Relaxed structures: amorphous SiO2/HfO2 with an oxide layer of 75% Ge and 25% Ho

Each slab has the added oxide between SiO2 below and HfO2 above. Learned potentials melted, quenched and relaxed it. DFT then relaxed only its middle, for up to 12 steps.

A slab (Ge6Hf24Ho2O111Si24), relaxed in r2SCAN:
167
Lattice="10.5 0 0 0 10.5 0 0 0 29" pbc="T T F"
O 6.755 5.609 5.238
O 3.919 6.022 5.228
O 9.316 6.219 5.245
O 10.026 8.776 5.244
O 8.464 3.611 5.412
O 1.366 6.71 5.411
O 8.96 0.891 5.627
Si 8.218 5.173 5.811
Si 10.4 7.28 5.812
O 2.693 2.35 5.925
Si 5.292 5.45 5.912
O 5.055 3.831 5.979
O 0.951 0.298 6.092
Si 9.948 10.167 6.095
Si 8.991 2.382 6.331
Si 2.692 6.386 6.262
O 4.995 1.237 6.619
Si 4.161 2.634 6.597
O 0.071 2.704 6.604
Si 1.38 1.749 6.69
O 3.12 7.67 7.156
O 5.299 9.043 7.231
O 5.401 6.365 7.278
O 2.547 5.173 7.355
O 8.339 5.241 7.43
O 10.437 7.407 7.443
O 9.418 9.768 7.593
Si 5.199 0.071 7.745
O 8.08 2.36 7.685
Si 4.609 7.704 7.814
O 3.86 3.095 8.119
O 1.715 1.569 8.254
Si 9.597 8.398 8.443
O 6.625 0.3 8.453
O 3.906 0.121 8.724
Si 3.162 4.442 8.683
O 8.208 7.57 8.712
Si 8.342 5.941 8.871
Si 7.565 1.478 8.999
Si 2.594 0.855 9.432
O 4.66 7.838 9.394
O 1.789 4.482 9.514
O 4.31 5.12 9.587
O 9.642 5.318 9.619
O 6.978 5.532 9.589
O 10.428 8.576 9.802
O 8.833 0.924 9.863
O 6.575 2.134 10.131
O 2.067 10.078 10.296
Si 0.542 4.994 10.385
Si 5.658 5.314 10.465
O 2.492 2.027 10.593
Si 5.001 8.025 10.953
O 0.87 6.41 11.107
Si 0.055 7.798 11.225
O 6.306 8.988 11.166
O 0.427 3.761 11.413
O 5.972 4.112 11.426
Si 9.093 1.068 11.477
O 5.434 6.561 11.483
O 0.182 1.23 11.731
Si 1.311 2.423 11.688
Si 6.705 2.716 11.675
O 9.034 7.583 11.713
O 3.64 8.471 11.665
Si 2.385 9.475 11.762
O 8.284 2.391 11.974
Ge 7.729 8.689 12.158
O 0.983 8.702 12.256
O 8.565 10.231 12.27
O 2.776 10.47 12.931
O 5.986 2.359 13.102
O 2.033 2.6 13.121
O 7.228 7.886 13.596
O 6.668 4.846 13.809
Ge 2.319 1.194 14.123
Si 5.931 3.46 14.349
Ge 6.333 6.496 14.258
O 4.723 7.072 14.441
O 4.393 3.949 14.673
O 0.918 0.669 14.921
Ho 0.507 9.045 14.896
O 3.794 1.411 15.053
O 10.237 6.957 15.101
O 6.656 2.843 15.64
O 7.266 6.528 15.781
O 8.847 9.165 15.79
Ge 8.823 7.398 15.928
O 5.07 9.492 16.041
O 2.289 8.842 16.063
Ge 3.804 4.624 16.168
O 2.519 5.846 16.169
Hf 4.044 7.686 16.244
Ge 4.369 0.531 16.425
O 4.969 5.786 16.786
O 3.34 3.421 17.356
Ho 7.255 9.545 17.458
O 8.342 0.911 17.59
O 5.625 1.032 17.605
Hf 7.289 2.647 17.577
O 8.351 4.399 17.588
O 3.104 0.573 17.675
O 8.405 7.402 17.676
O 0.634 4.143 17.936
O 0.49 7.747 17.94
O 5.732 7.812 17.853
O 0.602 0.662 18.02
Hf 6.833 5.892 18.05
Hf 1.603 5.975 18.087
O 3.066 7.633 18.131
O 5.947 4.028 18.207
Hf 1.684 2.395 18.284
Hf 1.758 9.391 18.282
Hf 9.488 0.748 19.338
O 2.973 5.383 19.321
O 8.46 9.454 19.309
O 8.415 2.554 19.444
Hf 9.507 4.272 19.367
Hf 9.535 7.698 19.442
Hf 4.462 0.72 19.498
Hf 4.4 4.023 19.475
Hf 4.542 7.866 19.505
O 8.28 5.947 19.646
O 3.106 2.347 19.663
O 3.171 9.538 19.7
O 0.358 5.98 19.837
O 5.559 6.009 19.822
O 0.411 2.459 19.881
O 0.437 9.393 19.902
O 5.693 9.541 19.864
O 5.631 2.31 19.986
O 4.496 0.691 21.561
O 9.746 0.696 21.559
O 4.5 4.191 21.561
O 9.749 4.197 21.56
O 4.502 7.696 21.564
O 9.753 7.689 21.562
O 1.771 0.69 21.755
O 7.021 0.692 21.758
O 1.775 4.191 21.757
O 7.025 4.192 21.756
O 1.78 7.69 21.755
O 7.027 7.689 21.757
Hf 0.657 2.441 22.042
Hf 5.907 2.442 22.045
Hf 0.659 5.942 22.046
Hf 5.91 5.941 22.046
Hf 0.66 9.439 22.042
Hf 5.908 9.44 22.046
Hf 3.242 0.69 23.144
Hf 8.492 0.691 23.143
Hf 3.242 4.189 23.145
Hf 8.494 4.191 23.145
Hf 3.246 7.69 23.147
Hf 8.496 7.69 23.145
O 4.534 2.441 23.514
O 9.784 2.444 23.511
O 4.537 5.939 23.515
O 9.788 5.941 23.517
O 4.537 9.442 23.519
O 9.786 9.443 23.51
O 2.093 2.439 23.571
O 7.344 2.443 23.572
O 2.096 5.941 23.575
O 7.347 5.941 23.574
O 2.095 9.439 23.571
O 7.346 9.44 23.572

A slab (Ge6Hf24Ho2O111Si24), relaxed in r2SCAN:
167
Lattice="10.5 0 0 0 10.5 0 0 0 29" pbc="T T F"
O 9.346 1.275 5.335
O 10.116 6.56 5.32
O 10.09 9.16 5.25
O 9.196 4.045 5.466
O 2.081 8.043 5.56
Si 0.441 7.893 5.832
O 7.469 5.895 6
Si 9.2 10.285 6.026
Si 9.087 5.543 6.111
O 7.614 9.796 6.123
O 4.703 9.292 6.15
O 5.853 1.203 6.317
Si 9.341 2.633 6.255
O 4.55 5.86 6.307
Si 3.198 8.731 6.632
Si 6.062 10.117 6.662
O 5.995 3.833 6.778
Si 6.083 5.442 6.774
O 8.076 2.392 7.235
O 0.166 2.857 7.157
O 2.293 9.936 7.226
Si 6.465 2.39 7.26
O 10.027 10.475 7.431
Si 3.392 6.002 7.508
O 0.282 7.858 7.473
O 1.754 5.787 7.575
O 9.614 5.577 7.688
O 3.493 7.612 7.785
Si 1.002 10.329 8.126
O 6.267 6.156 8.217
Si 0.398 6.431 8.284
O 6.15 9.936 8.278
O 3.85 4.76 8.478
O 1.461 1.271 8.707
Si 0.568 2.601 8.699
O 6.029 2.026 8.777
Si 6.282 0.552 9.446
O 9.661 2.332 9.438
O 1.4 3.548 9.677
O 0.954 9.635 9.657
Si 6.562 6.112 9.803
O 7.826 0.371 9.93
O 0.38 6.699 9.863
Si 3.873 4.803 10.129
O 7.618 4.993 10.274
O 7.135 7.548 10.334
Si 8.804 1.514 10.504
O 5.166 5.694 10.542
O 5.27 0.29 10.65
O 3.722 3.32 10.783
O 2.598 5.508 10.8
Si 0.984 0.079 11
Si 2.147 2.909 11.037
O 2.056 1.275 11.094
O 7.789 2.588 11.124
Ge 1.501 6.74 11.222
O 9.945 0.598 11.301
O 2.732 7.969 11.456
Si 7.804 4.119 11.635
Si 7.389 7.973 11.883
Si 5.481 10.46 12.237
O 1.379 3.423 12.331
O 6.334 9.066 12.309
O 9.153 4.519 12.41
O 8.916 8.409 12.401
O 1.183 9.771 12.441
O 6.47 4.17 12.675
O 0.583 6.533 12.708
O 7.324 6.62 12.759
O 3.994 10.188 12.833
Ge 2.759 9.005 12.87
O 6.273 1.042 13.043
O 9.047 1.991 13.201
Hf 10.332 3.353 13.615
Ge 6.179 5.656 13.646
Ge 9.755 7.282 13.573
Ho 9.731 0.034 13.68
O 5.038 6.907 14.024
O 2.811 8.244 14.418
O 0.686 1.406 14.52
Ho 7.16 2.24 14.506
O 10.312 8.555 14.648
O 3.102 5.614 14.895
O 9.042 6.329 14.888
O 6.734 4.982 15.147
Si 3.769 7.066 15.087
O 8.982 3.7 15.167
O 1.369 3.625 15.315
O 8.474 0.596 15.396
Si 8.295 5.062 15.677
Si 1.438 2.042 15.793
O 5.688 1.866 15.924
O 2.885 1.44 16.022
Ge 2.112 4.992 16.222
O 0.905 6.23 16.228
O 4.032 7.459 16.633
Hf 10.373 7.863 16.643
Ge 4.413 1.366 16.9
O 0.474 1.989 17.119
Hf 9.151 0.79 17.222
O 8.179 5.069 17.25
O 8.531 7.797 17.219
O 0.153 9.818 17.249
O 3.302 4.359 17.287
O 4.427 10.256 17.701
O 8.068 2.308 18.131
O 0.734 4.5 18.263
O 4.296 2.252 18.434
O 7.913 10.128 18.398
O 0.831 7.697 18.473
O 5.424 5.925 18.649
Hf 4.279 7.502 18.66
Hf 0.82 2.584 19.111
Hf 4.223 4.322 19.084
Hf 7.985 4.449 19.114
Hf 7.979 8.065 19.063
Hf 0.841 9.729 19.236
O 2.069 0.929 19.274
O 10.017 0.918 19.337
O 2.898 6.167 19.367
Hf 4.054 0.41 19.536
Hf 0.809 5.957 19.493
O 9.05 6.219 19.487
O 6.002 8.368 19.681
O 2.852 8.993 19.746
Hf 7.745 1.114 19.753
O 6.218 3.693 19.825
O 9.548 3.438 19.926
O 2.49 3.492 19.936
O 9.592 8.838 19.949
O 5.914 0.92 20.052
O 0.821 4.844 21.478
O 4.336 4.841 21.48
O 7.825 4.847 21.481
O 0.826 10.097 21.481
O 4.337 10.091 21.486
O 7.837 10.096 21.483
O 0.826 2.321 21.672
O 4.329 2.315 21.67
O 7.827 2.32 21.674
O 0.831 7.571 21.668
O 4.334 7.568 21.673
O 7.832 7.569 21.678
Hf 2.578 3.434 21.959
Hf 6.078 3.438 21.964
Hf 9.575 3.439 21.962
Hf 2.582 8.687 21.965
Hf 6.085 8.687 21.967
Hf 9.582 8.691 21.965
Hf 0.827 0.854 23.063
Hf 4.33 0.853 23.065
Hf 7.829 0.853 23.064
Hf 0.828 6.104 23.058
Hf 4.331 6.101 23.062
Hf 7.831 6.101 23.066
O 2.579 4.811 23.424
O 6.08 4.811 23.438
O 9.576 4.813 23.434
O 2.579 10.062 23.432
O 6.086 10.063 23.436
O 9.582 10.063 23.439
O 2.578 2.003 23.49
O 6.075 2.004 23.493
O 9.577 2.005 23.491
O 2.579 7.251 23.49
O 6.079 7.253 23.495
O 9.585 7.254 23.491

A slab (Ge6Hf24Ho2O111Si24), relaxed in r2SCAN:
167
Lattice="10.5 0 0 0 10.5 0 0 0 29" pbc="T T F"
O 8.869 8.301 5.17
O 10.175 5.834 5.291
O 0.759 0.532 5.427
O 6.502 7.397 5.417
O 6.655 10.052 5.42
O 0.396 3.266 5.473
O 6.299 2.237 5.556
O 8.28 4 5.571
O 0.887 8.255 5.732
Si 7.415 8.677 5.814
Si 10.03 7.358 5.858
Si 9.808 4.388 5.966
O 5.803 4.938 5.969
Si 6.811 3.659 6.163
Si 0.844 1.93 6.278
Si 6.358 0.833 6.401
Si 0.954 9.727 6.413
Si 6.037 6.415 6.612
O 2.39 1.992 6.841
O 4.859 0.7 7.117
O 2.43 9.941 7.081
O 7.738 0.859 7.3
O 4.779 7.23 7.254
O 9.678 7.114 7.421
O 10.159 9.803 7.435
O 10.222 1.77 7.478
O 7.6 8.695 7.457
Si 3.263 0.778 7.552
O 9.866 4.404 7.58
O 6.827 3.411 7.759
O 7.197 6.24 7.771
Si 9.21 0.554 7.947
Si 8.287 7.394 8.189
O 2.878 5.903 8.322
O 4.265 3.652 8.578
Si 3.914 7.117 8.597
O 1.621 3.713 8.733
Si 5.827 3.423 9.003
Si 0.112 4.24 8.984
Si 2.973 4.479 9.067
O 3.071 8.384 9.139
O 3.198 0.897 9.152
O 8.945 0.29 9.562
O 5.93 1.985 9.701
O 0.159 5.694 9.675
O 8.674 7.478 9.746
O 4.792 6.669 9.893
O 10.003 3.184 10.032
O 6.335 4.511 10.094
Si 10.1 7.001 10.404
O 0.727 8.143 10.358
Si 2.301 8.417 10.581
Si 2.9 0.856 10.737
O 3.127 4.772 10.664
O 1.658 1.831 11.05
Si 8.631 0.292 11.198
Si 3.951 6.076 11.185
O 2.466 9.873 11.222
Si 5.824 1.643 11.276
Si 0.201 2.518 11.361
O 7.035 0.61 11.525
O 4.293 1.161 11.539
O 2.957 7.298 11.59
Si 6.262 4.534 11.708
O 9.592 1.443 11.825
O 9.825 6.614 11.943
O 6.049 3 12.178
O 5.084 5.548 12.214
O 8.945 9.551 12.184
O 7.617 5.16 12.293
O 0.402 3.583 12.515
Si 8.738 6.06 12.951
O 2.734 5.249 13.708
O 8.269 7.317 13.946
O 9.451 5.208 14.188
Ho 9.04 9.635 14.3
Ho 1.146 3.916 14.375
O 5.288 6.862 14.799
O 2.046 2.006 14.852
Ge 3.713 5.983 14.898
O 8.523 1.173 14.951
Ge 9.186 6.515 15.402
O 2.746 7.396 15.414
O 10.311 7.945 15.442
Ge 1.945 0.661 15.85
O 7.302 9.119 15.818
Ge 6.359 7.615 15.925
O 3.361 10.154 15.993
O 0.345 10.426 15.997
O 3.763 4.772 16.143
O 0.233 5.747 16.234
Ge 9.109 1.978 16.308
O 10.414 3.137 16.343
O 7.639 6.38 16.348
Ge 1.312 7.242 16.324
O 5.55 8.347 17.439
O 8.148 2.91 17.505
O 1.637 8.476 17.609
O 8.983 0.643 17.711
O 1.978 0.661 17.834
O 1.987 6.008 17.827
O 5.523 0.425 17.919
O 5.455 3.294 17.9
O 2.065 3.425 17.95
O 5.513 5.816 17.943
O 9.022 8.566 17.91
Hf 3.8 9.874 17.911
Hf 0.367 4.547 18.001
Hf 7.237 9.69 17.985
Hf 3.801 4.515 18.102
Hf 0.13 9.816 18.139
O 8.994 5.457 18.229
Hf 7.111 4.541 18.254
O 3.701 8.333 19.289
Hf 5.433 1.913 19.386
Hf 8.808 1.945 19.416
Hf 1.968 1.998 19.401
O 0.025 3.018 19.355
Hf 8.982 7.123 19.417
Hf 5.418 7.16 19.391
Hf 1.939 7.211 19.454
O 7.129 8.316 19.474
O 3.669 0.517 19.747
O 3.735 3.026 19.703
O 0.226 8.319 19.68
O 0.174 0.523 19.8
O 7.291 0.496 19.76
O 7.188 3.139 19.794
O 0.354 5.765 19.838
O 3.692 5.811 19.84
O 7.156 5.837 19.894
O 1.951 1.673 21.5
O 5.454 1.668 21.499
O 8.959 1.672 21.503
O 1.954 6.923 21.512
O 5.456 6.918 21.509
O 8.962 6.921 21.508
O 1.958 4.396 21.708
O 5.454 4.392 21.697
O 8.959 4.395 21.703
O 1.958 9.643 21.7
O 5.459 9.641 21.694
O 8.963 9.644 21.697
Hf 0.21 0.263 21.986
Hf 3.709 0.258 21.979
Hf 7.21 0.259 21.983
Hf 0.208 5.512 21.996
Hf 3.707 5.51 21.995
Hf 7.207 5.509 21.989
Hf 1.956 2.921 23.09
Hf 5.455 2.921 23.085
Hf 8.957 2.923 23.09
Hf 1.959 8.177 23.095
Hf 5.46 8.175 23.089
Hf 8.961 8.175 23.09
O 0.207 1.63 23.46
O 3.704 1.627 23.451
O 7.206 1.628 23.456
O 0.206 4.072 23.522
O 3.708 4.069 23.522
O 7.203 4.069 23.512
O 0.208 6.882 23.47
O 3.709 6.882 23.466
O 7.212 6.879 23.46
O 0.21 9.326 23.517
O 3.712 9.324 23.513
O 7.21 9.321 23.511

A slab (Ge6Hf24Ho2O111Si24), relaxed in r2SCAN:
167
Lattice="10.5 0 0 0 10.5 0 0 0 29" pbc="T T F"
O 4.819 0.511 5.342
O 2.461 5.691 5.506
O 5.513 8.206 5.494
O 7.657 6.452 5.647
O 1.726 8.403 5.609
O 7.354 10.024 5.61
O 10.147 10.12 5.582
O 2.208 0.648 5.67
O 3.628 3.132 5.696
O 5.112 5.533 5.683
O 10.402 6.494 5.876
Si 5.764 9.775 5.937
Si 3.611 1.467 6.019
Si 3.704 4.766 6.109
Si 6.106 6.777 6.086
Si 1.471 6.856 6.143
Si 1.202 9.896 6.089
Si 8.765 9.824 6.427
Si 8.962 6.721 6.618
O 8.879 8.307 7.023
O 5.441 9.821 7.544
O 8.666 0.412 7.616
O 3.866 1.414 7.619
O 3.632 4.993 7.729
O 6.324 6.992 7.691
O 1.096 9.805 7.693
O 8.414 3.063 7.764
O 1.766 6.825 7.752
O 8.94 5.704 7.897
Si 5.03 0.634 8.436
Si 7.987 1.631 8.413
O 6.371 1.542 8.486
Si 3.048 6.274 8.574
Si 8.961 4.293 8.694
O 4.09 7.516 8.772
O 0.04 3.918 9.055
O 0.688 1.491 9.186
Si 5.608 7.163 9.17
Si 0.846 10.391 9.166
O 10.091 9.481 9.639
O 2.808 3.056 9.684
O 4.538 0.181 9.858
Si 1.088 2.93 9.898
O 8.2 1.798 10.039
O 7.918 4.345 9.961
O 2.703 5.864 10.109
O 6.176 8.293 10.145
O 5.325 5.882 10.222
O 2.054 10.091 10.217
O 5.663 2.897 10.614
Si 7.333 3.014 10.736
Si 4.023 2.957 10.794
Si 3.377 0.075 10.954
Si 3.962 5.75 11.143
Si 9.72 9.03 11.13
O 8.338 8.27 11.357
O 0.933 3.008 11.48
O 3.543 1.592 11.636
Si 6.809 8.742 11.583
O 0.342 7.99 11.716
O 3.856 4.249 11.801
O 6.543 10.27 11.902
O 3.845 9.472 12.039
O 9.685 10.421 11.964
O 7.781 3.131 12.292
O 3.849 6.836 12.334
O 6.245 7.908 12.937
O 1.619 0.309 13.021
Si 3.574 8.243 13.072
Si 0.072 0.106 13.294
Ho 1.952 2.394 13.308
Ge 0.42 7.747 13.441
Ho 5.47 0.148 13.709
Ge 8.62 2.574 13.704
O 10.131 1.636 13.823
O 2.114 8.084 13.762
O 0.075 6.126 13.932
O 3.946 1.541 14.25
O 10.248 9.223 14.169
O 7.465 1.394 14.293
O 7.989 6.549 14.258
O 4.226 8.889 14.425
Si 6.885 7.703 14.468
O 7.564 9.203 14.647
O 8.977 3.902 14.777
Ge 9.253 5.625 15.001
O 2.214 3.222 15.324
Ge 7.725 0.18 15.598
Ge 3.696 2.45 15.729
O 5.962 7.304 15.719
Hf 2.605 8.894 15.869
O 1.47 10.484 15.91
O 5.989 0.243 15.951
O 5.114 3.439 15.982
O 1.577 7.265 16.096
O 9.038 0.728 16.541
O 9.519 5.96 16.68
O 3.796 1.467 17.282
O 4.167 8.919 17.368
Hf 0.28 0.063 17.541
O 6.864 5.438 17.648
O 4.307 5.559 17.6
O 9.638 8.808 17.566
Hf 0.408 7.161 17.705
Hf 5.609 7.189 17.711
O 1.066 2.072 17.79
Hf 5.569 3.861 17.815
O 1.323 5.157 17.847
O 1.607 8.96 17.846
O 6.806 8.972 17.826
Hf 5.531 0.141 17.924
O 6.577 1.959 17.88
Ge 0.539 3.658 18.281
O 9.345 3.647 18.727
Hf 2.829 1.792 19.132
O 4.032 3.556 19.137
Hf 3.017 5.479 19.149
Hf 8.319 8.892 19.141
O 9.331 0.312 19.163
Hf 8.044 1.856 19.229
Hf 8.133 5.476 19.19
Hf 3.017 8.905 19.242
O 9.405 7.003 19.276
O 4.123 0.167 19.419
O 4.177 7.241 19.371
O 1.571 0.204 19.605
O 1.644 7.104 19.56
O 6.875 7.128 19.596
O 6.846 0.179 19.672
O 1.583 3.585 19.73
O 6.939 3.724 19.681
O 2.773 1.902 21.292
O 8.025 1.903 21.31
O 2.768 5.401 21.291
O 8.02 5.406 21.309
O 2.774 8.915 21.293
O 8.029 8.912 21.31
O 0.243 1.903 21.496
O 5.499 1.905 21.502
O 0.24 5.402 21.492
O 5.495 5.407 21.496
O 0.246 8.904 21.497
O 5.5 8.908 21.501
Hf 1.36 0.155 21.778
Hf 6.615 0.156 21.795
Hf 1.357 3.653 21.775
Hf 6.611 3.655 21.792
Hf 1.355 7.153 21.774
Hf 6.61 7.156 21.793
Hf 4.02 1.904 22.883
Hf 9.277 1.9 22.892
Hf 4.019 5.404 22.88
Hf 9.274 5.401 22.892
Hf 4.023 8.908 22.881
Hf 9.279 8.903 22.893
O 2.726 3.656 23.249
O 2.726 7.157 23.243
O 2.729 0.159 23.253
O 5.169 0.155 23.315
O 7.983 0.155 23.271
O 10.427 0.152 23.313
O 5.165 3.657 23.31
O 7.979 3.654 23.266
O 10.422 3.652 23.31
O 10.422 7.149 23.308
O 5.165 7.155 23.311
O 7.98 7.155 23.266

A slab (Ge6Hf24Ho2O111Si24), relaxed in r2SCAN:
167
Lattice="10.5 0 0 0 10.5 0 0 0 29" pbc="T T F"
O 3.666 2.724 5.249
O 3.032 5.545 5.172
O 1.016 7.548 5.207
O 10.329 9.98 5.397
O 8.821 7.913 5.473
O 4.324 0.111 5.633
O 6.169 8.656 5.597
O 1.853 0.997 5.78
O 6.963 6.157 5.837
O 3.54 8.05 5.835
O 9.912 2.078 5.894
Si 3.625 4.202 5.939
Si 2.386 6.914 5.854
Si 10.304 8.427 5.875
Si 3.38 1.358 6.101
Si 7.364 7.682 6.141
Si 0.332 0.782 6.216
Si 4.714 9.126 6.178
O 7.902 3.769 6.325
O 5.187 4.408 6.306
O 10.488 4.592 6.617
Si 6.7 4.818 6.683
Si 9.413 3.357 6.761
O 2.556 3.998 7.162
O 1.871 6.428 7.338
O 10.494 8.426 7.506
Si 1.29 4.928 7.574
O 3.558 1.579 7.707
O 7.48 7.823 7.74
O 0.295 0.471 7.819
O 4.841 9.188 7.78
O 9.469 2.91 8.322
O 6.757 5.049 8.294
Si 10.331 9.633 8.595
O 4.723 3.605 8.922
O 0.91 4.447 9.07
O 8.792 9.595 9.116
Si 3.904 2.184 9.164
Si 7.622 8.467 9.237
O 4.949 6.366 9.348
Si 4.806 9.65 9.322
Si 9.997 3.794 9.543
Si 5.63 4.876 9.496
O 4.52 0.73 9.752
O 9.136 5.115 9.801
O 6.296 9.221 9.81
O 3.659 8.598 9.892
O 0.772 9.535 9.928
O 2.751 2.852 10.149
O 2.6 5.887 10.223
Si 3.788 7.016 10.246
O 8.013 7.346 10.365
O 10.005 2.815 10.78
O 6.712 5.069 10.81
Si 2.875 4.35 10.869
Si 8.188 5.82 10.865
O 4.484 4.482 11.155
Ge 0.766 9.881 11.652
O 4.208 7.103 11.854
O 0.782 1.066 12.159
Si 9.961 2.026 12.182
O 2.111 4.333 12.287
O 2.323 9.369 12.263
O 8.693 1.032 12.351
O 8.707 5.468 12.36
O 9.835 9.168 12.361
Hf 5.537 5.158 12.766
O 7.161 9.464 12.897
Ge 3.307 8.149 12.976
Si 8.672 10.075 13.114
O 9.896 3.195 13.289
O 6.494 6.762 13.311
O 6.529 3.62 13.42
Si 9.534 4.747 13.58
Ge 2.101 5.341 13.755
O 0.353 5.602 13.805
O 2.293 7.128 13.921
Ge 6.28 8.346 13.922
O 4.536 8.882 14.013
O 4.066 5.252 14.111
O 8.967 10.16 14.683
Si 6.316 2.848 14.821
O 4.822 2.32 14.982
O 8.76 4.791 15.018
O 7.417 1.778 15.233
O 2.19 4.404 15.297
O 7.014 8.467 15.491
O 6.474 4.08 16.007
O 5.06 7.054 16.017
O 10.297 2.575 16.05
Hf 7.574 10.446 16.111
O 2.34 1.75 16.276
Ge 1.415 3.192 16.313
Hf 3.994 5.394 16.29
O 5.535 0.009 16.44
Si 7.984 4.563 16.392
Ho 3.644 8.784 16.602
Hf 4.271 1.64 16.784
O 2.594 6.708 16.786
O 4.084 3.621 17.335
O 7.904 5.915 17.272
Hf 6.551 7.438 17.341
Ge 9.528 2.149 17.579
O 7.96 8.905 17.637
O 8.45 0.85 17.686
O 8.624 3.718 17.7
O 1.338 4.218 17.775
O 1.517 8.967 17.831
O 3.457 0.065 17.881
O 5.113 5.72 18.226
Hf 1.234 7.082 18.26
O 5.048 8.529 18.315
O 0.301 1.783 18.737
O 5.354 1.834 18.701
O 9.793 6.984 19.045
Hf 5.015 3.805 19.138
Hf 1.637 0.009 19.282
Hf 8.498 5.388 19.42
Hf 4.971 10.465 19.394
O 7.213 7.085 19.474
Hf 8.537 8.724 19.491
O 2.63 1.739 19.612
Hf 1.482 3.344 19.579
O 2.505 6.92 19.583
Ho 4.549 7.073 19.898
O 3.309 4.275 20.043
O 6.797 4.321 19.977
O 10.159 4.29 20.039
O 10.323 9.607 19.983
O 6.746 9.692 20.048
O 3.296 9.535 20.123
O 8.493 0.446 21.688
O 1.483 0.45 21.684
O 4.99 0.452 21.679
O 1.48 5.698 21.684
O 4.989 5.697 21.68
O 8.485 5.697 21.684
O 1.484 3.173 21.873
O 4.987 3.176 21.873
O 8.484 3.169 21.873
O 1.488 8.425 21.876
O 4.992 8.427 21.864
O 8.494 8.422 21.876
Hf 3.234 4.293 22.166
Hf 6.738 4.294 22.168
Hf 10.233 4.292 22.166
Hf 3.241 9.545 22.162
Hf 6.744 9.545 22.162
Hf 10.241 9.545 22.173
Hf 1.486 1.709 23.265
Hf 4.988 1.71 23.263
Hf 8.486 1.708 23.269
Hf 1.485 6.959 23.265
Hf 4.988 6.962 23.258
Hf 8.487 6.957 23.266
O 3.242 0.421 23.63
O 6.738 0.421 23.632
O 10.241 0.42 23.645
O 3.235 5.673 23.63
O 6.738 5.671 23.636
O 10.235 5.668 23.636
O 3.235 2.861 23.693
O 6.736 2.862 23.697
O 10.234 2.86 23.694
O 3.241 8.112 23.687
O 6.736 8.113 23.688
O 10.238 8.11 23.701
